Relaxed structures: F-43m CuI(100) on Fd-3m Si(100)

4 cells of CuI(100) on 5 of Si(100), with [011] along [01-3]; the film is strained by +1.5% and +1.5% in the plane and −2.0% along its normal. The learned potential PET-MAD placed the film on the substrate, for up to three pairs of terminations. DFT then relaxed up to 6 Å on each side of the interface, with the rest of the substrate held and the rest of the film rigid, and the same atoms of each slab alone.

The interface (28 Cu, 10 H, 28 I and 85 Si atoms), relaxed in r2SCAN+rVV10:
151
Lattice="3.8403 7.6806 0 -7.6806 3.8403 0 0 0 60.48" pbc="T T F"
H -1.918 1.659 7.645
H -5.758 5.5 7.645
H -1.918 5.5 7.645
H 1.923 5.5 7.645
H -1.918 9.34 7.645
H -5.766 3.691 8.794
H -1.926 3.691 8.794
H -5.766 7.531 8.794
H -1.926 7.531 8.794
H 1.915 7.531 8.794
Si -1.921 2.223 9.018
Si -5.761 6.063 9.018
Si -1.92 6.063 9.018
Si 1.92 6.063 9.018
Si -1.921 9.904 9.018
Si -0.001 1.895 10.309
Si -3.842 5.736 10.309
Si -0.001 5.736 10.309
Si -3.842 9.576 10.309
Si -0.001 9.576 10.309
Si -3.84 3.818 11.666
Si 0 3.818 11.666
Si -3.84 7.658 11.666
Si 0 7.658 11.666
Si -3.84 11.498 11.666
Si -5.761 3.842 13.022
Si -1.921 3.842 13.022
Si 1.92 3.842 13.022
Si -1.921 7.683 13.022
Si 1.92 7.683 13.022
Si -1.92 1.92 14.377
Si -5.76 5.76 14.377
Si -1.92 5.76 14.377
Si 1.92 5.76 14.377
Si -1.92 9.601 14.377
Si -3.84 1.92 15.734
Si 0 1.92 15.734
Si -3.84 5.76 15.734
Si 0 5.76 15.734
Si -3.84 9.601 15.734
Si 0 0 17.092
Si -3.84 3.84 17.092
Si 0 3.84 17.092
Si -3.84 7.681 17.092
Si 0 7.681 17.092
Si -5.76 3.84 18.45
Si -1.92 3.84 18.45
Si 1.92 3.84 18.45
Si -1.92 7.681 18.45
Si 1.92 7.681 18.45
Si -1.92 1.92 19.808
Si -5.76 5.76 19.808
Si -1.92 5.76 19.808
Si 1.92 5.76 19.808
Si -1.92 9.601 19.808
Si -3.84 1.92 21.165
Si 0 1.92 21.165
Si -3.84 5.76 21.165
Si 0 5.76 21.165
Si -3.84 9.601 21.165
Si 0 0 22.523
Si -3.84 3.84 22.523
Si 0 3.84 22.523
Si -3.84 7.681 22.523
Si 0 7.681 22.523
Si -5.76 3.84 23.881
Si -1.92 3.84 23.881
Si 1.92 3.84 23.881
Si -1.92 7.681 23.881
Si 1.92 7.681 23.881
Si -1.92 1.92 25.239
Si -5.76 5.76 25.239
Si -1.92 5.76 25.239
Si 1.92 5.76 25.239
Si -1.92 9.601 25.239
Si 0.007 1.937 26.567
Si -3.84 1.959 26.648
Si -3.85 5.671 26.623
Si -0.021 5.856 26.594
Si -3.831 9.517 26.567
Si -3.778 11.473 27.817
Si -0.02 3.915 27.868
Si -3.841 7.579 27.939
Si -0.044 7.752 28.039
Si -3.897 3.817 28.137
Si 1.875 3.88 29.221
Si 2.03 7.606 29.162
Si -1.846 3.889 29.379
Si -2.025 7.737 29.431
Si -5.927 3.686 29.462
Si -1.25 1.85 30.383
Si -6.466 5.777 30.404
Si 2.316 5.75 30.59
Si -1.382 5.828 30.657
Si -2.817 9.517 30.91
Cu 0.45 6.182 31.973
I 0.801 9.12 32.152
I -5.047 6.098 32.498
Cu -1.961 6.926 32.541
Cu -2.023 9.423 33.056
Cu 1.24 3.125 34.566
I 1.189 5.65 34.651
I -0.655 1.513 34.917
I -4.649 3.254 34.902
I -2.604 7.35 34.973
Cu -4.777 8.226 36.23
Cu -2.639 2.421 36.3
Cu -6.455 4.351 36.318
Cu -0.688 6.251 36.359
I -1.695 4.358 37.795
I -5.535 6.278 37.795
I 0.225 8.198 37.795
I -3.615 10.118 37.795
Cu 0.225 3.398 39.26
Cu -3.615 5.318 39.26
Cu 2.145 7.238 39.26
Cu -1.695 9.158 39.26
I -0.735 1.478 40.726
I -4.575 3.398 40.726
I 1.185 5.318 40.726
I -2.655 7.238 40.726
Cu -2.655 2.438 42.192
Cu -6.495 4.358 42.192
Cu -0.735 6.278 42.192
Cu -4.575 8.198 42.192
I -1.695 4.358 43.658
I -5.535 6.278 43.658
I 0.225 8.198 43.658
I -3.615 10.118 43.658
Cu 0.225 3.398 45.123
Cu -3.615 5.318 45.123
Cu 2.145 7.238 45.123
Cu -1.695 9.158 45.123
I -0.735 1.478 46.589
I -4.575 3.398 46.589
I 1.185 5.318 46.589
I -2.655 7.238 46.589
Cu -2.659 2.436 48.064
Cu -6.493 4.348 48.062
Cu -0.732 6.269 48.062
Cu -4.579 8.197 48.064
I -1.703 4.36 49.533
I -5.544 6.279 49.529
I 0.216 8.199 49.529
I -3.623 10.121 49.533
Cu -0.152 2.659 50.7
Cu -3.252 6.064 50.694
Cu 2.509 7.985 50.694
Cu -2.072 8.419 50.7
I -0.752 1.481 52.796
I -2.673 7.242 52.796

The strained slab of F-43m CuI(100) alone (28 Cu and 28 I atoms), relaxed in r2SCAN+rVV10:
56
Lattice="3.8403 7.6806 0 -7.6806 3.8403 0 0 0 34.56" pbc="T T F"
I -5.569 6.28 6.676
I 0.191 8.2 6.676
Cu 0.924 3.022 8.772
Cu -4.4 5.687 8.778
Cu 1.361 7.607 8.778
Cu -0.996 8.782 8.772
I -0.775 1.471 9.943
I -4.617 3.394 9.939
I 1.143 5.314 9.939
I -2.695 7.232 9.943
Cu -2.698 2.427 11.407
Cu -6.539 4.336 11.41
Cu -0.778 6.256 11.41
Cu -4.618 8.187 11.407
I -1.742 4.346 12.883
I -5.583 6.266 12.883
I 0.178 8.187 12.883
I -3.662 10.107 12.883
Cu 0.178 3.386 14.348
Cu -3.662 5.306 14.348
Cu 2.098 7.226 14.348
Cu -1.742 9.146 14.348
I -0.782 1.466 15.814
I -4.622 3.386 15.814
I 1.138 5.306 15.814
I -2.702 7.226 15.814
Cu -2.702 2.426 17.28
Cu -6.543 4.346 17.28
Cu -0.782 6.266 17.28
Cu -4.623 8.187 17.28
I -1.742 4.346 18.746
I -5.583 6.266 18.746
I 0.178 8.187 18.746
I -3.662 10.107 18.746
Cu 0.178 3.386 20.212
Cu -3.662 5.306 20.212
Cu 2.098 7.226 20.212
Cu -1.742 9.146 20.212
I -0.782 1.466 21.677
I -4.622 3.386 21.677
I 1.138 5.306 21.677
I -2.702 7.226 21.677
Cu -2.706 2.424 23.152
Cu -6.54 4.337 23.151
Cu -0.779 6.257 23.151
Cu -4.627 8.185 23.152
I -1.75 4.348 24.621
I -5.591 6.267 24.617
I 0.169 8.187 24.617
I -3.67 10.109 24.621
Cu -0.199 2.647 25.788
Cu -3.299 6.053 25.782
Cu 2.461 7.973 25.782
Cu -2.119 8.408 25.788
I -0.8 1.469 27.884
I -2.72 7.23 27.884

The interface (28 Cu, 10 H, 28 I and 85 Si atoms), relaxed in r2SCAN+rVV10:
151
Lattice="3.8403 7.6806 0 -7.6806 3.8403 0 0 0 57.6" pbc="T T F"
H -1.918 1.659 7.165
H -5.758 5.5 7.165
H -1.918 5.5 7.165
H 1.923 5.5 7.165
H -1.918 9.34 7.165
H -5.766 3.691 8.315
H -1.926 3.691 8.315
H -5.766 7.531 8.315
H -1.926 7.531 8.315
H 1.915 7.531 8.315
Si -1.921 2.223 8.539
Si -5.761 6.063 8.539
Si -1.92 6.063 8.539
Si 1.92 6.063 8.539
Si -1.921 9.904 8.539
Si -0.001 1.895 9.83
Si -3.842 5.736 9.83
Si -0.001 5.736 9.83
Si -3.842 9.576 9.83
Si -0.001 9.576 9.83
Si -3.84 3.818 11.186
Si 0 3.818 11.186
Si -3.84 7.658 11.186
Si 0 7.658 11.186
Si -3.84 11.498 11.186
Si -5.761 3.842 12.542
Si -1.921 3.842 12.542
Si 1.92 3.842 12.542
Si -1.921 7.683 12.542
Si 1.92 7.683 12.542
Si -1.92 1.92 13.897
Si -5.76 5.76 13.897
Si -1.92 5.76 13.897
Si 1.92 5.76 13.897
Si -1.92 9.601 13.897
Si -3.84 1.92 15.255
Si 0 1.92 15.255
Si -3.84 5.76 15.255
Si 0 5.76 15.255
Si -3.84 9.601 15.255
Si 0 0 16.612
Si -3.84 3.84 16.612
Si 0 3.84 16.612
Si -3.84 7.681 16.612
Si 0 7.681 16.612
Si -5.76 3.84 17.97
Si -1.92 3.84 17.97
Si 1.92 3.84 17.97
Si -1.92 7.681 17.97
Si 1.92 7.681 17.97
Si -1.92 1.92 19.328
Si -5.76 5.76 19.328
Si -1.92 5.76 19.328
Si 1.92 5.76 19.328
Si -1.92 9.601 19.328
Si -3.84 1.92 20.686
Si 0 1.92 20.686
Si -3.84 5.76 20.686
Si 0 5.76 20.686
Si -3.84 9.601 20.686
Si 0 0 22.043
Si -3.84 3.84 22.043
Si 0 3.84 22.043
Si -3.84 7.681 22.043
Si 0 7.681 22.043
Si -5.76 3.84 23.401
Si -1.92 3.84 23.401
Si 1.92 3.84 23.401
Si -1.92 7.681 23.401
Si 1.92 7.681 23.401
Si -1.92 1.92 24.759
Si -5.76 5.76 24.759
Si -1.92 5.76 24.759
Si 1.92 5.76 24.759
Si -1.92 9.601 24.759
Si -0.012 2.009 26.119
Si -3.844 5.696 26.084
Si 0.015 9.548 26.132
Si -3.833 9.676 26.084
Si -0.008 5.734 26.166
Si -3.852 7.683 27.287
Si 0.024 0.106 27.443
Si -3.845 3.777 27.491
Si 0.019 7.637 27.546
Si -0.007 3.858 27.622
Si -2.021 7.746 28.729
Si -5.768 3.913 28.825
Si -5.625 7.634 28.808
Si 2.002 7.688 28.887
Si -1.97 3.752 29.007
Si -2.781 5.822 29.834
Si 2.817 5.722 29.93
Si -2.45 9.651 30.026
Si -2.56 1.775 30.235
Si -5.137 5.781 30.169
Cu -0.654 9.297 31.382
Cu -5.979 6.366 32.168
I 1.83 5.178 32.521
I -0.54 1.367 32.618
I -1.885 7.082 32.562
I -4.02 3.599 32.986
Cu -3.843 8.091 33.952
Cu -6.133 4.542 34.075
Cu -0.072 6.186 34.13
Cu -2.164 2.447 34.3
I -3.065 10.1 35.541
I -1.083 4.353 35.646
I -4.955 6.347 35.602
I 0.768 8.115 35.642
Cu 0.798 3.391 37.072
Cu -3.042 5.311 37.072
Cu 2.719 7.232 37.072
Cu -1.122 9.152 37.072
I -0.162 1.471 38.538
I -4.002 3.391 38.538
I 1.758 5.311 38.538
I -2.082 7.231 38.538
Cu -2.082 2.431 40.003
Cu -5.922 4.351 40.003
Cu -0.162 6.271 40.003
Cu -4.002 8.192 40.003
I -1.122 4.351 41.469
I -4.962 6.271 41.469
I 0.798 8.192 41.469
I -3.042 10.112 41.469
Cu 0.798 3.391 42.935
Cu -3.042 5.311 42.935
Cu 2.719 7.232 42.935
Cu -1.122 9.152 42.935
I -0.162 1.471 44.401
I -4.002 3.391 44.401
I 1.758 5.311 44.401
I -2.082 7.231 44.401
Cu -2.082 2.431 45.867
Cu -5.922 4.351 45.867
Cu -0.162 6.271 45.867
Cu -4.002 8.192 45.867
I -1.123 4.349 47.297
I -3.043 10.109 47.297
I -4.97 6.261 47.363
I 0.79 8.181 47.363
Cu 0.737 3.327 48.94
Cu -3.053 5.224 48.936
Cu 2.708 7.145 48.936
Cu -1.183 9.087 48.94
Cu -1.732 3.129 49.619
Cu -3.652 8.889 49.619
I -0.114 1.362 50.39
I -4.118 3.364 50.389
I 1.642 5.284 50.389
I -2.034 7.122 50.39

The strained slab of F-43m CuI(100) alone (28 Cu and 28 I atoms), relaxed in r2SCAN+rVV10:
56
Lattice="3.8403 7.6806 0 -7.6806 3.8403 0 0 0 32" pbc="T T F"
I -0.156 1.399 7.083
I -3.917 3.479 7.078
I 1.847 5.394 7.081
I -2.076 7.163 7.078
Cu 0.065 3.788 7.858
Cu -1.845 9.546 7.865
Cu -2.024 2.451 8.527
Cu -5.879 4.337 8.53
Cu -0.119 6.258 8.522
Cu -3.938 8.214 8.536
I -4.972 6.308 10.109
I 0.787 8.226 10.109
I -1.144 4.391 10.176
I -3.061 10.152 10.176
Cu 0.775 3.431 11.604
Cu -3.065 5.352 11.604
Cu 2.696 7.272 11.604
Cu -1.145 9.192 11.604
I -0.185 1.511 13.07
I -4.025 3.431 13.07
I 1.735 5.352 13.07
I -2.105 7.272 13.07
Cu -2.105 2.471 14.536
Cu -5.945 4.392 14.536
Cu -0.185 6.312 14.536
Cu -4.025 8.232 14.536
I -1.145 4.391 16.002
I -4.985 6.312 16.002
I 0.775 8.232 16.002
I -3.065 10.152 16.002
Cu 0.775 3.431 17.467
Cu -3.065 5.352 17.467
Cu 2.696 7.272 17.467
Cu -1.145 9.192 17.467
I -0.185 1.511 18.933
I -4.025 3.431 18.933
I 1.735 5.352 18.933
I -2.105 7.272 18.933
Cu -2.105 2.471 20.399
Cu -5.945 4.392 20.399
Cu -0.185 6.312 20.399
Cu -4.025 8.232 20.399
I -1.146 4.389 21.829
I -3.067 10.149 21.829
I -4.993 6.301 21.895
I 0.767 8.222 21.895
Cu 0.714 3.367 23.472
Cu -3.076 5.265 23.468
Cu 2.685 7.185 23.468
Cu -1.206 9.127 23.472
Cu -1.755 3.169 24.151
Cu -3.675 8.93 24.151
I -0.137 1.402 24.922
I -4.141 3.404 24.921
I 1.619 5.325 24.921
I -2.057 7.162 24.922
